Relaxed surfaces of Sr3In3Al (Imm2)

Miller indices refer to the conventional cell with roughly a = 4.5 Å, b = 4.9 Å, c = 20.4 Å. A slab's termination, or an adsorbate's site, needn't be the most stable one. Unless it was free, the lattice is the bulk crystal's, which may come from another functional.

A (001) slab (1 Al, 3 In and 3 Sr atoms), relaxed in r2SCAN+rVV10 with the first 3 atoms held:
7
Lattice="4.4246 0 0 0 4.8187 0 0 0 23.3486" pbc="T T F"
Al 2.212 0 10.265
Sr 0 2.409 11.636
In 2.212 0 12.977
Sr 0 0 7.712
In 2.212 2.409 8.771
In 2.212 2.409 14.642
Sr 0 0 15.63

A (116) slab (5 Al, 15 In and 15 Sr atoms), relaxed in r2SCAN+rVV10 with the first 13 atoms held:
35
Lattice="6.542 0 0 -0.8351 14.3912 0 0 0 27.9746" pbc="T T F"
In 4.106 3.361 12.41
In 5.881 1.039 12.481
Sr 0.557 8.237 12.483
Al 2.053 11.226 13.03
Sr 0.835 4.107 13.1
In 3.828 9.024 13.211
Sr 5.324 12.233 13.962
In 1.114 1.147 14.801
Sr 4.106 6.023 14.874
In 2.053 13.216 14.872
Al 5.602 9.012 15.421
Sr 4.384 1.893 15.492
In 0.835 6.81 15.603
Sr -0.215 12.388 7.573
In 2.964 13.21 8.663
Al 1.68 0.68 8.817
Sr 5.147 2.207 9.158
In 1.899 3.039 10.155
In -0.002 5.303 10.16
Sr 3.895 10.476 10.216
Al 5.345 13.677 10.373
Sr 3.426 6.131 10.633
In 0.644 11.469 10.61
Sr 2.75 0.077 11.84
Sr 2.194 10 16.158
Sr 1.321 3.962 17.306
In 3.447 13.066 17.45
In 5.393 10.813 17.45
Al 2.893 6.951 17.745
In 4.706 4.809 17.847
Sr 0.214 14.013 17.781
Sr -0.286 7.812 18.803
In 3.188 9.165 19.32
In 1.172 11.31 19.388
Sr 4.385 11.959 20.415

A (107) slab (5 Al, 15 In and 15 Sr atoms), relaxed in r2SCAN+rVV10 with the first 11 atoms held:
35
Lattice="4.8187 0 0 -2.4093 18.7439 0 0 0 27.7197" pbc="T T F"
Sr 2.409 10.081 12.135
In 0 7.681 12.541
In 2.409 15.812 12.685
Sr 0 13.38 13.046
In 2.409 3.092 13.666
Sr 0 0.509 13.806
Al 0 16.653 13.919
Sr 2.409 6.425 14.628
In 0 4.025 15.034
In 2.409 12.156 15.178
Sr 0 9.724 15.539
Sr 2.409 1.738 7.718
In 0 3.872 8.195
Sr 0 7.434 8.719
In 2.409 9.799 8.842
Al 2.409 4.663 9.367
Sr 2.409 13.46 9.639
In 0 1.083 10.026
In 0 11.103 10.005
Sr 0 17.402 10.661
Al 2.409 2.186 11.016
In 2.409 6.928 11.018
Sr 0 4.386 11.624
Sr 2.409 15.439 16.053
In 0 17.813 16.428
Al 0 12.74 16.679
Sr 2.409 2.566 17.039
In 0 0.135 17.691
In 2.409 8.998 17.778
Sr 0 6.564 18.096
In 0 15.017 18.363
Al 0 10.27 18.624
Sr 2.409 12.462 18.973
In 2.409 16.041 19.547
Sr 0 18.154 19.911

A (107) slab (8 Al, 24 In and 24 Sr atoms), relaxed in r2SCAN+rVV10 with the first 10 atoms held:
56
Lattice="4.8187 0 0 -2.4093 18.7439 0 0 0 35.1979" pbc="T T F"
In 0 18.18 16.159
Sr 2.409 15.598 16.298
Al 0 12.997 16.411
Sr 2.409 2.77 17.12
In 0 0.369 17.527
In 2.409 8.501 17.671
Sr 0 6.069 18.031
In 0 14.525 18.652
Sr 2.409 11.942 18.791
Al 0 9.342 18.904
Sr 2.409 1.782 7.752
In -0.001 3.898 8.278
Sr -0.001 7.383 8.705
In 2.409 9.672 9.1
Al 2.409 4.678 9.457
Sr 2.408 13.282 9.698
In -0.001 1.1 10.044
In -0.001 10.931 10.225
Sr -0.001 17.384 10.575
In 2.408 7.003 11.021
Al 2.409 2.193 11.059
Sr -0.001 4.428 11.717
In -0.001 7.877 12.433
Sr 2.409 10.157 12.446
In 2.409 15.865 12.578
Sr 0 13.438 13.045
Sr -0.001 0.543 13.719
In 2.409 2.973 13.766
Al 0 16.689 13.867
Sr 2.409 6.45 14.577
In -0.001 4.05 15.1
In 2.409 12.181 15.221
Sr 0 9.739 15.611
Sr 0 17.85 19.524
In 2.41 15.445 19.944
In 2.41 4.801 20.118
Sr 0 2.374 20.635
In 0 10.855 21.184
Al 0.001 5.722 21.343
Sr 2.41 8.24 21.368
Sr 0 14.154 22.096
In 2.409 11.78 22.621
Sr 2.41 17.445 22.61
In 2.41 0.954 22.846
Sr 2.41 4.385 23.488
In 0 6.775 23.907
Al 0.001 1.672 24.172
Sr 0.001 10.324 24.598
In 0.001 16.828 24.912
In 2.41 7.874 25.163
Sr 2.41 14.455 25.433
In 0 3.97 25.804
Al 2.41 18.029 25.774
Sr 2.41 1.414 26.456
In 2.41 4.978 27.007
Sr 0 7.096 27.371

A (105) slab (4 Al, 12 In and 12 Sr atoms), relaxed in r2SCAN+rVV10 with the first 10 atoms held:
28
Lattice="4.8187 0 0 -2.4093 15.2928 0 0 0 28.8044" pbc="T T F"
In 0 9.414 11.939
In 2.409 5.07 13.796
In 2.409 14.259 13.811
Sr 2.409 8.515 14.201
Sr 0 2.545 14.355
Sr 0 11.919 14.563
Al 0 15.29 14.89
In 0 6.213 14.994
In 2.409 1.87 16.852
In 2.409 11.059 16.866
Sr 2.409 2.684 8.2
In 0 4.858 8.315
Sr 0 8.257 8.382
Al 2.409 5.868 9.349
In 2.409 8.446 10.538
In 0 2.457 10.58
Sr 2.409 11.758 11.097
Al 2.409 3.698 11.357
Sr 2.409 0.191 11.565
Sr 0 5.995 11.618
Sr 2.409 5.224 17.191
Sr 2.409 14.527 17.196
Sr 0 8.816 17.657
Al 0 12.209 17.885
In 0 2.883 18.154
In 0 14.515 19.489
In 0 0.451 20.44
Sr 2.409 2.593 20.464

A (105) slab (6 Al, 18 In and 18 Sr atoms), relaxed in r2SCAN+rVV10 with the first 10 atoms held:
42
Lattice="4.8187 0 0 -2.4093 15.2928 0 0 0 34.9149" pbc="T T F"
In 0 6.213 14.994
In 2.409 1.87 16.852
In 2.409 11.059 16.866
Sr 2.409 5.315 17.257
Sr 2.409 14.637 17.41
Sr 0 8.718 17.618
Al 0 12.09 17.946
In 0 3.013 18.049
In 2.409 7.859 19.921
In 0 13.962 19.907
Sr 2.409 2.844 8.152
In 0 5.014 8.328
Sr 0 8.403 8.35
Al 2.409 6.022 9.353
In 0 2.598 10.517
In 2.409 8.595 10.517
Sr 2.409 11.918 11
Al 2.409 3.823 11.323
Sr 2.409 0.337 11.516
Sr 0 6.13 11.645
In 0 9.656 11.855
In 2.409 14.372 13.699
In 2.409 4.994 13.862
Sr 2.409 8.573 14.125
Sr 0 2.594 14.289
Sr 0 12.005 14.532
Al 2.409 0.071 14.826
Sr 2.409 2.047 20.359
Sr 2.409 11.366 20.545
Sr 0 5.408 20.744
Al 0 8.802 21.035
In 2.409 15.026 21.181
In 2.409 4.375 23.212
Sr 2.409 7.832 23.324
Sr 0 13.829 23.29
In 0 10.299 23.359
Sr 0 2.143 23.856
Al 0 5.529 24.153
In 2.409 11.627 24.356
In 0 7.921 25.629
In 2.409 9.121 26.593
Sr 0 11.3 26.706

A (114) slab (4 Al, 12 In and 12 Sr atoms), relaxed in r2SCAN+rVV10 with the first 14 atoms held:
28
Lattice="6.542 0 0 2.7142 12.4096 0 0 0 25.1611" pbc="T T F"
Sr 6.82 3.99 10.513
Al 1.775 7.029 10.473
In 3.549 4.903 11.076
Sr 5.046 8.196 11.194
In 6.542 11.601 11.381
Sr 0.557 0.056 11.914
In 8.317 9.336 11.898
Al 5.324 5.317 13.247
Sr 3.828 2.278 13.286
In 7.099 3.191 13.849
Sr 2.053 6.484 13.967
In 3.549 9.889 14.154
In 5.324 7.624 14.671
Sr 6.82 10.754 14.688
Sr 3.073 5.725 7.705
Al 4.438 8.565 7.96
In 6.339 6.57 8.424
Sr 7.856 9.857 8.41
In 6.477 0.77 8.758
Sr 3.348 1.664 9.137
In 4.558 10.993 9.144
Al 2.525 3.67 15.959
Sr 0.936 0.672 16.067
In 4.312 1.592 16.443
Sr 5.847 4.79 16.755
In 7.402 8.222 16.795
In 2.789 6.051 17.27
Sr 4.119 8.996 17.512

A (107) slab (5 Al, 15 In and 15 Sr atoms), relaxed in r2SCAN+rVV10 with the first 18 atoms held:
35
Lattice="4.8187 0 0 -2.4093 18.7439 0 0 0 30.2124" pbc="T T F"
Sr 2.409 10.081 12.135
In 0 7.681 12.541
In 2.409 15.812 12.685
Sr 0 13.38 13.046
In 2.409 3.092 13.666
Sr 0 0.509 13.806
Al 0 16.653 13.919
Sr 2.409 6.425 14.628
In 0 4.025 15.034
In 2.409 12.156 15.178
Sr 0 9.724 15.539
In 0 18.18 16.159
Sr 2.409 15.598 16.298
Al 0 12.997 16.411
Sr 2.409 2.77 17.12
In 0 0.369 17.527
In 2.409 8.501 17.671
Sr 0 6.069 18.031
Sr 2.409 1.65 7.776
In 0 3.76 8.231
Sr 0 7.11 8.862
Al 2.409 4.588 9.416
In 0 0.962 10.069
Sr 0 17.263 10.652
In 2.409 6.892 11.037
Al 2.409 2.057 11.061
Sr 0 4.3 11.666
Sr 2.409 11.815 18.555
Al 0 9.425 18.863
In 0 14.224 18.898
Sr 0 17.76 19.528
In 2.409 15.35 20.117
In 0 11.419 20.824
In 2.409 12.439 21.98
Sr 0 14.564 22.364

A (107) slab (8 Al, 24 In and 24 Sr atoms), relaxed in r2SCAN+rVV10 with the first 17 atoms held:
56
Lattice="4.8187 0 0 -2.4093 18.7439 0 0 0 37.6906" pbc="T T F"
In 0 18.18 16.159
Sr 2.409 15.598 16.298
Al 0 12.997 16.411
Sr 2.409 2.77 17.12
In 0 0.369 17.527
In 2.409 8.501 17.671
Sr 0 6.069 18.031
In 0 14.525 18.652
Sr 2.409 11.942 18.791
Al 0 9.342 18.904
Sr 0 17.858 19.613
In 2.409 15.458 20.02
In 2.409 4.845 20.164
Sr 0 2.413 20.524
In 0 10.869 21.145
Sr 2.409 8.286 21.284
Al 0 5.686 21.397
Sr 2.409 1.72 7.8
In 0 3.8 8.329
Sr 0 7.142 8.872
Al 2.409 4.644 9.488
In 0 1.031 10.088
Sr 0 17.337 10.614
In 2.409 6.98 11.04
Al 2.409 2.135 11.09
Sr 0 4.381 11.764
Sr 2.409 10.169 12.02
In 0 7.848 12.516
In 2.409 15.941 12.655
Sr 0 13.548 13.058
Sr 0 0.554 13.754
In 2.409 2.974 13.783
Al 0 16.75 13.888
Sr 2.409 6.463 14.591
In 0 4.016 15.132
In 2.409 12.186 15.133
Sr 0 9.766 15.5
Sr 0 14.176 22.142
In 2.409 11.819 22.531
In 2.409 1.245 22.552
Sr 2.409 17.452 23.008
In 0 7.145 23.63
Sr 2.409 4.567 23.845
Al 0 2.005 23.867
Sr 0 10.378 24.552
In 2.409 7.99 25.041
In 0 16.11 25.248
Sr 2.409 13.817 25.568
Sr 2.409 0.752 25.968
In 0 3.168 26.396
Al 2.409 17.119 26.355
Sr 0 6.732 27.045
In 2.409 4.353 27.58
In 0 0.422 28.249
In 2.409 1.417 29.416
Sr 0 3.542 29.84

A (103) slab (4 Al, 12 In and 12 Sr atoms), relaxed in r2SCAN+rVV10 with the first 11 atoms held:
28
Lattice="4.8187 0 0 -2.4093 12.4724 0 0 0 30.0357" pbc="T T F"
Al 2.409 5.491 12.24
Sr 2.409 2.142 12.749
Sr 2.409 11.226 13.232
In 2.409 7.786 13.683
In 0 9.188 14.564
Sr 0 5.474 14.843
In 0 1.872 15.192
Al 2.409 3.136 15.987
Sr 0 12.26 16.495
Sr 2.409 8.871 16.978
In 2.409 5.432 17.43
In 0 6.102 8.518
Sr 2.409 4.018 8.987
Al 2.409 7.23 9.294
Sr 0 0.816 9.472
In 2.409 9.906 10.081
In 0 11.445 10.797
In 0 4.194 11.401
Sr 0 7.898 11.363
Sr 0 3.039 18.437
In 0 6.785 18.433
In 2.409 11.861 18.985
Al 2.409 0.696 19.794
Sr 0 9.902 20.291
Sr 2.409 6.591 20.803
In 2.409 3.184 20.937
In 0 4.615 21.651
Sr 0 1.041 22.039
